Relaxed structures from a DFT study of interstitial Pd at the extrinsic stacking fault on (111) in Ge (Fd-3m)

They can include metastable forms, forms that only their symmetry keeps from distorting, and reference structures, such as a clean host or a free molecule. Many lattices were held, and may come from another functional. Learned potentials proposed many of the starting structures, and made any amorphous part.

A periodic cell with the fault and a point defect at one site (168 Ge and 1 Pd atoms), relaxed in r2SCAN:
169
Lattice="12.0491 -6.9566 0 0 13.9131 0 0 0 22.9983" pbc="T T T"
Ge 10.045 -3.483 2.433
Ge 4.021 -0.004 2.432
Ge 8.032 -0.005 2.43
Ge 2.018 3.476 2.427
Ge 6.03 3.475 2.431
Ge 10.047 3.468 2.427
Ge 0.004 6.95 2.431
Ge 4.019 6.957 2.43
Ge 8.037 6.952 2.433
Ge 2.012 10.429 2.432
Ge 6.028 10.431 2.433
Ge 0.002 13.91 2.434
Ge 2.013 -1.163 3.244
Ge 10.041 -1.162 3.245
Ge 0.011 2.321 3.244
Ge 4.026 2.316 3.246
Ge 8.038 2.312 3.246
Ge 2.015 5.794 3.246
Ge 6.025 5.796 3.245
Ge 10.044 5.785 3.244
Ge 0.006 9.267 3.247
Ge 8.036 9.272 3.248
Ge 6.027 -1.165 3.253
Ge 4.021 9.274 3.253
Ge 6.025 -1.169 5.712
Ge 10.037 -1.159 5.701
Ge 0.018 2.318 5.699
Ge 4.027 2.314 5.701
Ge 8.035 2.31 5.702
Ge 2.014 5.795 5.702
Ge 6.019 5.796 5.7
Ge 10.048 5.777 5.699
Ge 0.007 9.264 5.702
Ge 4.022 9.274 5.712
Ge 8.037 9.27 5.705
Ge 2.017 12.746 5.698
Ge 8.036 -2.324 6.532
Ge 2.026 1.151 6.514
Ge 6.031 1.151 6.531
Ge 10.045 1.158 6.53
Ge 0 4.645 6.512
Ge 4.017 4.631 6.53
Ge 8.024 4.631 6.512
Ge 2.017 8.111 6.531
Ge 6.029 8.112 6.532
Ge 10.059 8.103 6.482
Ge 0.015 11.58 6.514
Ge 4.017 11.592 6.543
Ge 9.993 -5.77 8.934
Ge 3.977 -2.297 9.028
Ge 8.007 -2.317 9.012
Ge 12.024 -2.223 8.989
Ge 6.03 1.148 9.011
Ge 2.022 1.193 8.991
Ge 10.036 1.17 9.012
Ge 4.003 4.634 9.011
Ge 7.936 4.61 8.988
Ge 12.025 4.606 8.99
Ge 2.019 8.114 9.011
Ge 6.008 8.134 9.013
Ge 6.002 -1.161 9.838
Ge 9.999 -1.14 9.846
Ge 4.036 2.316 9.831
Ge 8.023 2.308 9.84
Ge 0.047 2.442 9.768
Ge 9.956 5.691 9.765
Ge 2.011 5.806 9.841
Ge 5.984 5.819 9.846
Ge 0.01 9.255 9.831
Ge 4.004 9.293 9.838
Ge 8.02 9.28 9.825
Ge 1.951 12.785 9.856
Pd 11.342 7.359 10.943
Ge 8.07 -4.659 12.284
Ge 2.03 -1.172 12.329
Ge 6.045 -1.176 12.292
Ge 10.042 -1.154 12.301
Ge 4.049 2.298 12.287
Ge 8.043 2.308 12.295
Ge 0.043 2.383 12.341
Ge 10.005 5.725 12.342
Ge 2.022 5.793 12.295
Ge 6.02 5.793 12.301
Ge 0.035 9.258 12.287
Ge 4.041 9.266 12.293
Ge 6.055 -3.497 13.109
Ge 10.056 -3.468 13.126
Ge 4.045 -0.017 13.121
Ge 8.035 -0.004 13.119
Ge 10.068 3.423 13.125
Ge 2.068 3.48 13.125
Ge 6.041 3.473 13.116
Ge 0.012 6.944 13.116
Ge 8.03 6.938 13.126
Ge 4.02 6.955 13.12
Ge 2.038 10.418 13.121
Ge 0.056 13.878 13.26
Ge 6.031 -3.482 15.592
Ge 10.036 -3.471 15.604
Ge 4.023 0.001 15.6
Ge 8.032 0 15.599
Ge 2.025 3.477 15.605
Ge 6.03 3.478 15.598
Ge 10.05 3.465 15.605
Ge 0.004 6.952 15.598
Ge 4.017 6.958 15.6
Ge 8.024 6.959 15.604
Ge 2.011 10.429 15.6
Ge 12.038 -6.949 15.703
Ge 8.035 -4.638 16.428
Ge 2.022 -1.167 16.434
Ge 6.028 -1.164 16.421
Ge 10.042 -1.155 16.425
Ge 0.002 2.346 16.438
Ge 4.027 2.317 16.429
Ge 8.036 2.317 16.424
Ge 2.013 5.796 16.424
Ge 6.023 5.796 16.424
Ge 10.02 5.784 16.437
Ge 0.008 9.269 16.429
Ge 4.023 9.277 16.421
Ge 8.036 -4.639 18.883
Ge 2.017 -1.164 18.889
Ge 6.03 -1.163 18.879
Ge 10.045 -1.158 18.881
Ge 0.004 2.328 18.892
Ge 4.024 2.317 18.884
Ge 8.035 2.317 18.881
Ge 2.012 5.797 18.881
Ge 6.026 5.795 18.881
Ge 10.036 5.79 18.891
Ge 0.006 9.272 18.884
Ge 4.023 9.275 18.879
Ge 10.045 -5.798 19.698
Ge 4.025 -2.322 19.703
Ge 8.038 -2.32 19.698
Ge 2.013 1.159 19.698
Ge 6.031 1.156 19.698
Ge 10.044 1.159 19.698
Ge 0.004 4.644 19.706
Ge 4.02 4.637 19.698
Ge 8.03 4.633 19.705
Ge 2.016 8.115 19.698
Ge 6.029 8.114 19.698
Ge 0.004 11.592 19.698
Ge 10.046 -5.8 22.156
Ge 4.023 -2.322 22.159
Ge 8.038 -2.322 22.155
Ge 2.014 1.156 22.156
Ge 6.03 1.156 22.154
Ge 10.045 1.155 22.154
Ge 0.005 4.638 22.16
Ge 4.023 4.637 22.154
Ge 8.036 4.634 22.159
Ge 2.014 8.113 22.155
Ge 6.029 8.114 22.155
Ge 0.006 11.591 22.156
Ge 6.031 -3.481 22.975
Ge 10.046 -3.481 22.974
Ge 0.005 -0.002 22.974
Ge 4.023 -0.002 22.973
Ge 8.037 -0.003 22.972
Ge 2.016 3.477 22.97
Ge 6.029 3.475 22.973
Ge 10.047 3.473 22.97
Ge 0.005 6.955 22.974
Ge 4.022 6.956 22.972
Ge 8.037 6.954 22.974
Ge 2.014 10.431 22.973

A periodic cell with the fault and a point defect at one site (168 Ge and 1 Pd atoms), relaxed in r2SCAN:
169
Lattice="12.0491 -6.9566 0 0 13.9131 0 0 0 22.9983" pbc="T T T"
Ge 6.016 -3.474 2.427
Ge 10.042 -3.481 2.437
Ge 0 -0.001 2.439
Ge 4.015 -0.001 2.437
Ge 8.033 -0.001 2.431
Ge 2.007 3.476 2.437
Ge 6.033 3.482 2.427
Ge 10.042 3.48 2.437
Ge 0 6.946 2.427
Ge 4.017 6.956 2.431
Ge 8.035 6.955 2.437
Ge 2.007 10.436 2.437
Ge 8.023 -4.633 3.236
Ge 4.027 2.324 3.236
Ge 0 9.264 3.236
Ge 2.007 -1.159 3.263
Ge 6.026 -1.157 3.251
Ge 10.039 -1.161 3.251
Ge 0.001 2.316 3.263
Ge 8.035 2.316 3.251
Ge 2.012 5.796 3.251
Ge 6.024 5.799 3.25
Ge 10.044 5.798 3.263
Ge 4.015 9.273 3.251
Ge 8.017 -4.629 5.687
Ge 2 -1.156 5.723
Ge 6.028 -1.156 5.708
Ge 10.036 -1.16 5.709
Ge 0 2.309 5.723
Ge 4.033 2.327 5.686
Ge 8.035 2.313 5.708
Ge 2.014 5.797 5.708
Ge 6.021 5.801 5.708
Ge 10.05 5.802 5.723
Ge 0 9.256 5.687
Ge 4.014 9.269 5.708
Ge 10.013 -5.78 6.527
Ge 4.019 -2.32 6.509
Ge 8.031 -2.321 6.535
Ge 2.038 1.175 6.525
Ge 6.025 1.162 6.535
Ge 10.045 1.157 6.535
Ge 0.001 4.639 6.51
Ge 4.02 4.635 6.535
Ge 8.033 4.637 6.509
Ge 2.006 8.114 6.535
Ge 6.025 8.119 6.535
Ge 0.001 11.56 6.527
Ge 9.917 -5.723 8.995
Ge 4.063 -2.343 8.98
Ge 8.03 -2.31 9.019
Ge 10.029 1.148 9.019
Ge 2.13 1.229 8.993
Ge 6.036 1.157 9.018
Ge 4.02 4.649 9.018
Ge 7.991 4.613 8.98
Ge 0.003 4.69 8.98
Ge 2.015 8.109 9.019
Ge 6.009 8.111 9.019
Ge 0.003 11.45 8.996
Pd 0 0.001 9.231
Ge 6.029 -1.154 9.84
Ge 10.035 -1.163 9.841
Ge 8.034 2.314 9.841
Ge 2.015 5.799 9.84
Ge 6.021 5.8 9.84
Ge 4.011 9.272 9.84
Ge 12.045 -4.526 9.859
Ge 12.045 2.241 9.886
Ge 4.078 2.354 9.886
Ge 9.948 5.742 9.86
Ge 7.963 9.31 9.886
Ge 2.102 12.694 9.859
Ge 8.03 -4.636 12.332
Ge 2.027 -1.17 12.303
Ge 6.026 -1.158 12.297
Ge 10.04 -1.158 12.298
Ge -0.001 2.343 12.303
Ge 4.017 2.321 12.331
Ge 8.032 2.319 12.298
Ge 2.009 5.799 12.297
Ge 6.023 5.798 12.297
Ge 10.021 5.787 12.303
Ge -0.001 9.274 12.332
Ge 4.016 9.276 12.297
Ge 6.017 -3.474 13.13
Ge 10.04 -3.47 13.136
Ge -0.001 0.001 13.079
Ge 4.021 -0.004 13.136
Ge 8.032 0.001 13.119
Ge 2.006 3.487 13.135
Ge 6.029 3.482 13.13
Ge 10.033 3.475 13.136
Ge -0.001 6.95 13.13
Ge 4.015 6.957 13.119
Ge 8.025 6.952 13.136
Ge 2.013 10.432 13.136
Ge 12.047 -6.956 15.57
Ge 6.019 -3.475 15.609
Ge 10.035 -3.475 15.612
Ge 4.018 0.001 15.611
Ge 8.031 0.001 15.601
Ge 12.047 -0.004 15.609
Ge 2.009 3.482 15.611
Ge 6.026 3.481 15.608
Ge 10.037 3.474 15.612
Ge 4.014 6.958 15.601
Ge 8.026 6.958 15.612
Ge 2.007 10.431 15.612
Ge 8.028 -4.635 16.429
Ge 12.047 -4.641 16.416
Ge 2.002 -1.156 16.416
Ge 6.026 -1.157 16.43
Ge 10.037 -1.157 16.43
Ge 4.017 2.321 16.429
Ge 8.03 2.317 16.43
Ge 12.047 2.316 16.429
Ge 2.009 5.8 16.43
Ge 6.02 5.799 16.43
Ge 10.043 5.8 16.416
Ge 4.015 9.274 16.43
Ge 12.047 -4.642 18.875
Ge 6.024 -1.159 18.886
Ge 10.038 -1.158 18.886
Ge 4.015 2.319 18.885
Ge 8.03 2.317 18.886
Ge 12.047 2.318 18.885
Ge 2.007 5.798 18.885
Ge 6.021 5.797 18.885
Ge 10.042 5.799 18.875
Ge 4.015 9.274 18.886
Ge 8.03 9.276 18.885
Ge 2.002 12.756 18.875
Ge 10.04 -5.797 19.699
Ge 4.012 -2.317 19.693
Ge 8.031 -2.319 19.703
Ge 12.048 -2.322 19.693
Ge 2.006 1.159 19.699
Ge 6.022 1.159 19.703
Ge 10.039 1.16 19.703
Ge 4.014 4.637 19.703
Ge 8.034 4.64 19.693
Ge 12.047 4.639 19.699
Ge 2.006 8.117 19.703
Ge 6.023 8.116 19.703
Ge 10.041 -5.798 22.157
Ge 4.011 -2.317 22.151
Ge 8.032 -2.32 22.16
Ge 2.007 1.159 22.157
Ge 6.023 1.159 22.159
Ge 10.04 1.16 22.159
Ge -0.001 4.633 22.151
Ge 4.015 4.637 22.159
Ge 8.035 4.639 22.151
Ge 2.007 8.116 22.159
Ge 6.024 8.115 22.159
Ge -0.001 11.595 22.157
Ge 6.019 -3.476 22.969
Ge 10.042 -3.479 22.976
Ge 0 0 22.978
Ge 4.014 -0.001 22.976
Ge 8.032 0 22.974
Ge 2.006 3.477 22.976
Ge 6.029 3.481 22.969
Ge 10.041 3.48 22.976
Ge -0.001 6.951 22.97
Ge 4.016 6.956 22.973
Ge 8.034 6.956 22.976
Ge 2.007 10.436 22.976

A periodic cell with the fault and a point defect at one site (168 Ge and 1 Pd atoms), relaxed in r2SCAN:
169
Lattice="12.0491 -6.9566 0 0 13.9131 0 0 0 22.9983" pbc="T T T"
Pd 3.967 2.38 0.763
Ge 10.039 -3.481 2.442
Ge 8.039 -0.006 2.443
Ge 1.986 3.488 2.443
Ge 10.045 3.476 2.442
Ge 0 6.957 2.443
Ge 4.018 6.96 2.442
Ge 8.035 6.957 2.442
Ge 12.046 6.951 2.442
Ge 2.008 10.43 2.441
Ge 6.027 10.43 2.442
Ge 4.02 -0.023 2.455
Ge 6.047 3.484 2.451
Ge 8.034 -4.64 3.26
Ge 12.042 -4.647 3.261
Ge 6.038 -1.168 3.263
Ge 10.046 -1.163 3.261
Ge 4.021 2.314 3.338
Ge 8.045 2.309 3.263
Ge 2.012 5.804 3.26
Ge 6.025 5.804 3.261
Ge 10.04 5.793 3.26
Ge 0.002 9.274 3.26
Ge 4.018 9.277 3.261
Ge 2.001 12.747 3.262
Ge 8.032 -4.639 5.718
Ge 12.043 -4.64 5.719
Ge 6.028 -1.165 5.721
Ge 10.042 -1.161 5.719
Ge 8.039 2.316 5.721
Ge 2.006 5.801 5.718
Ge 6.027 5.8 5.719
Ge 10.04 5.795 5.719
Ge 0 9.274 5.718
Ge 4.016 9.274 5.719
Ge 2.005 12.748 5.719
Ge 4.015 2.319 5.782
Ge 4.017 -2.32 6.54
Ge 8.036 -2.321 6.544
Ge 10.045 1.157 6.544
Ge 0.001 4.637 6.54
Ge 8.033 4.636 6.54
Ge 12.047 4.636 6.543
Ge 2.008 8.118 6.543
Ge 6.025 8.118 6.543
Ge 10.039 8.114 6.543
Ge 1.995 1.151 6.551
Ge 6.038 1.152 6.551
Ge 4.017 4.653 6.551
Ge 4.017 -2.319 9.02
Ge 8.035 -2.32 9.023
Ge 2.004 1.156 9.029
Ge 6.03 1.156 9.029
Ge 10.043 1.157 9.023
Ge 0.001 4.637 9.02
Ge 4.017 4.642 9.029
Ge 8.033 4.637 9.02
Ge 2.009 8.117 9.022
Ge 6.025 8.117 9.022
Ge 10.04 8.114 9.022
Ge -0.001 11.593 9.022
Ge 12.046 -4.638 9.844
Ge 6.025 -1.164 9.844
Ge 10.042 -1.161 9.843
Ge 4.016 2.318 9.84
Ge 8.036 2.319 9.844
Ge 2.006 5.798 9.844
Ge 6.027 5.798 9.844
Ge 10.04 5.795 9.842
Ge 0 9.274 9.843
Ge 4.016 9.275 9.842
Ge 8.032 9.274 9.843
Ge 2.008 12.749 9.844
Ge 8.034 -4.638 12.295
Ge 2.01 -1.162 12.296
Ge 6.026 -1.162 12.296
Ge 10.043 -1.159 12.295
Ge 0 2.32 12.296
Ge 4.018 2.319 12.294
Ge 8.036 2.321 12.296
Ge 2.008 5.798 12.296
Ge 6.029 5.798 12.296
Ge 10.043 5.797 12.295
Ge 0.002 9.276 12.295
Ge 4.018 9.275 12.295
Ge 10.04 -3.478 13.116
Ge 0.002 0 13.112
Ge 4.017 -0.001 13.115
Ge 8.032 0.001 13.112
Ge 2.009 3.478 13.115
Ge 6.026 3.478 13.115
Ge 10.044 3.479 13.116
Ge 0 6.957 13.116
Ge 4.018 6.955 13.113
Ge 8.035 6.957 13.116
Ge 2.009 10.432 13.116
Ge 6.026 10.433 13.116
Ge 10.039 -3.477 15.594
Ge 0.003 0.002 15.59
Ge 4.016 -0.001 15.594
Ge 8.029 0.002 15.589
Ge 12.048 0.001 15.594
Ge 2.008 3.479 15.595
Ge 6.026 3.479 15.594
Ge 10.044 3.479 15.595
Ge 4.017 6.954 15.591
Ge 8.035 6.958 15.595
Ge 2.009 10.432 15.595
Ge 6.025 10.432 15.595
Ge 8.034 -4.637 16.419
Ge 2.009 -1.161 16.414
Ge 6.025 -1.161 16.414
Ge 10.036 -1.156 16.409
Ge -0.001 2.32 16.414
Ge 4.018 2.319 16.414
Ge 8.036 2.321 16.414
Ge 2.008 5.799 16.414
Ge 6.027 5.799 16.414
Ge 10.046 5.8 16.412
Ge 0.002 9.276 16.419
Ge 4.018 9.272 16.413
Ge 8.032 -4.638 18.877
Ge 2.007 -1.159 18.87
Ge 6.025 -1.16 18.87
Ge 10.029 -1.153 18.864
Ge -0.001 2.318 18.871
Ge 4.017 2.318 18.871
Ge 8.033 2.319 18.871
Ge 2.009 5.799 18.871
Ge 6.023 5.798 18.871
Ge 10.049 5.802 18.868
Ge 0 9.275 18.877
Ge 4.017 9.268 18.87
Ge 10.042 -5.795 19.695
Ge 8.03 -2.318 19.694
Ge 12.039 -2.312 19.667
Ge 2.01 1.16 19.686
Ge 6.025 1.16 19.686
Ge 10.04 1.162 19.694
Ge 4.017 4.635 19.686
Ge 8.039 4.643 19.674
Ge 2.008 8.115 19.695
Ge 6.026 8.115 19.695
Ge 0.002 11.595 19.695
Ge 4.016 11.589 19.677
Ge 11.962 -2.268 22.119
Ge 1.985 1.162 22.143
Ge 6.045 1.15 22.144
Ge 4.007 4.657 22.142
Ge 8.089 4.678 22.129
Ge 4.011 11.538 22.133
Ge 10.046 -5.794 22.155
Ge 8.021 -2.317 22.154
Ge 10.034 1.169 22.154
Ge 2.009 8.111 22.155
Ge 6.024 8.114 22.155
Ge 0.004 11.595 22.155
Ge 1.896 3.542 22.931
Ge 6.104 3.519 22.945
Ge 10.016 -3.482 22.98
Ge 4.019 -0.071 22.954
Ge 8.043 -0.005 22.983
Ge 12.041 0.025 22.981
Ge 10.054 3.48 22.98
Ge 4.018 6.962 22.983
Ge 8.038 6.976 22.98
Ge 12.045 6.953 22.983
Ge 1.998 10.424 22.979
Ge 6.028 10.427 22.98

A periodic cell with the fault and a point defect at one site (168 Ge and 1 Pd atoms), relaxed in r2SCAN:
169
Lattice="12.0491 -6.9566 0 0 13.9131 0 0 0 22.9983" pbc="T T T"
Ge 8.096 -0.034 0.028
Ge 11.99 6.922 0.027
Ge 4.02 7.029 0.028
Ge 6.024 -3.479 2.439
Ge 10.04 -3.478 2.439
Ge 4.017 -0.029 2.444
Ge 1.983 3.492 2.445
Ge 6.049 3.491 2.445
Ge 10.042 3.479 2.439
Ge 0 6.956 2.439
Ge 8.034 6.956 2.439
Ge 2.008 10.433 2.439
Ge 8.036 -0.002 2.478
Ge 4.017 6.959 2.478
Ge 12.047 6.954 2.477
Ge 4.016 2.318 3.21
Ge 8.033 -4.638 3.257
Ge 12.042 -4.633 3.277
Ge 6.025 -1.168 3.277
Ge 10.049 -1.164 3.271
Ge 8.041 2.323 3.277
Ge 2.002 5.801 3.277
Ge 6.033 5.801 3.277
Ge 10.035 5.793 3.271
Ge 0.001 9.275 3.257
Ge 4.017 9.283 3.271
Ge 2.009 12.745 3.276
Ge 8.032 -4.638 5.717
Ge 12.044 -4.639 5.73
Ge 6.028 -1.162 5.73
Ge 10.045 -1.163 5.727
Ge 4.016 2.319 5.683
Ge 8.037 2.317 5.73
Ge 2.007 5.802 5.73
Ge 6.025 5.802 5.73
Ge 10.035 5.794 5.727
Ge -0.001 9.275 5.717
Ge 4.016 9.281 5.727
Ge 2.004 12.75 5.729
Ge 4.017 -2.316 6.549
Ge 8.037 -2.321 6.546
Ge 2.013 1.162 6.533
Ge 6.02 1.163 6.534
Ge 10.045 1.157 6.546
Ge 0.003 4.637 6.549
Ge 4.017 4.633 6.534
Ge 8.031 4.637 6.549
Ge 12.046 4.636 6.546
Ge 2.008 8.121 6.546
Ge 6.025 8.121 6.546
Ge 10.037 8.114 6.546
Ge 10.04 -5.797 9.023
Ge 4.016 -2.318 9.025
Ge 8.033 -2.319 9.024
Ge 2.01 1.162 9.015
Ge 6.021 1.162 9.015
Ge 10.042 1.16 9.023
Ge 0 4.638 9.025
Ge 4.016 4.635 9.015
Ge 8.032 4.638 9.025
Ge 12.048 4.638 9.023
Ge 2.008 8.118 9.023
Ge 6.024 8.118 9.023
Ge 8.031 -4.637 9.842
Ge 2.007 -1.157 9.841
Ge 6.023 -1.157 9.841
Ge 10.04 -1.159 9.842
Ge 0.001 2.319 9.841
Ge 4.015 2.319 9.841
Ge 8.03 2.318 9.84
Ge 12.048 2.319 9.842
Ge 2.009 5.796 9.84
Ge 6.022 5.796 9.841
Ge 10.039 5.797 9.842
Ge 4.015 9.276 9.842
Ge 8.033 -4.636 12.292
Ge 2.01 -1.156 12.294
Ge 6.023 -1.157 12.294
Ge 10.041 -1.157 12.292
Ge 0.002 2.321 12.294
Ge 4.017 2.321 12.294
Ge 8.031 2.321 12.294
Ge 2.009 5.797 12.294
Ge 6.025 5.797 12.294
Ge 10.042 5.799 12.292
Ge 0 9.277 12.292
Ge 4.017 9.277 12.292
Ge 6.024 -3.478 13.111
Ge 10.039 -3.477 13.11
Ge 0 0.001 13.11
Ge 4.016 0.004 13.119
Ge 8.032 0.001 13.11
Ge 12.047 0.002 13.11
Ge 2.01 3.478 13.119
Ge 6.022 3.478 13.12
Ge 10.042 3.48 13.11
Ge 4.016 6.957 13.11
Ge 8.033 6.959 13.11
Ge 2.007 10.434 13.11
Ge 10.036 -3.475 15.587
Ge 0.002 0.002 15.586
Ge 4.016 0.006 15.601
Ge 8.03 0.001 15.585
Ge 12.044 0.003 15.587
Ge 2.013 3.476 15.601
Ge 6.02 3.476 15.601
Ge 10.045 3.481 15.587
Ge 4.016 6.954 15.585
Ge 8.036 6.959 15.587
Ge 2.008 10.43 15.587
Ge 6.024 10.43 15.588
Ge 8.033 -4.637 16.416
Ge 12.044 -4.635 16.403
Ge 6.026 -1.164 16.404
Ge 10.036 -1.156 16.407
Ge 8.039 2.321 16.404
Ge 2.004 5.801 16.404
Ge 6.029 5.802 16.404
Ge 10.046 5.8 16.407
Ge 0 9.276 16.416
Ge 4.017 9.27 16.407
Ge 2.008 12.749 16.403
Ge 4.017 2.32 16.453
Ge 8.033 -4.638 18.877
Ge 12.04 -4.642 18.856
Ge 6.032 -1.166 18.857
Ge 10.035 -1.156 18.863
Ge 4.017 2.319 18.929
Ge 8.042 2.315 18.857
Ge 2.007 5.806 18.856
Ge 6.026 5.807 18.856
Ge 10.046 5.8 18.864
Ge 0 9.275 18.877
Ge 4.017 9.268 18.864
Ge 2 12.747 18.856
Ge 8.035 -2.319 19.695
Ge 12.047 -2.318 19.659
Ge 1.98 1.143 19.688
Ge 6.054 1.143 19.69
Ge 10.043 1.158 19.695
Ge 8.035 4.639 19.659
Ge 12.048 4.637 19.694
Ge 4.017 4.671 19.689
Ge 2.009 8.117 19.695
Ge 6.025 8.118 19.695
Ge 10.04 8.115 19.694
Ge 4.017 11.591 19.659
Ge 11.994 -2.29 22.109
Ge 1.89 1.091 22.14
Ge 6.143 1.089 22.141
Ge 8.083 4.666 22.11
Ge 4.014 4.777 22.141
Ge 4.014 11.532 22.109
Ge 8.033 -2.327 22.157
Ge 10.052 1.164 22.158
Ge 12.047 4.627 22.157
Ge 2.002 8.119 22.157
Ge 6.034 8.123 22.158
Ge 10.032 8.119 22.157
Pd 4.013 2.321 22.492
Ge 6.031 -3.479 22.975
Ge 10.033 -3.483 22.974
Ge 4.018 -0.125 22.995
Ge 1.899 3.544 22.995
Ge 6.131 3.539 22.996
Ge 10.047 3.475 22.975
Ge 0.002 6.962 22.975
Ge 8.033 6.963 22.975
Ge 2.001 10.43 22.974
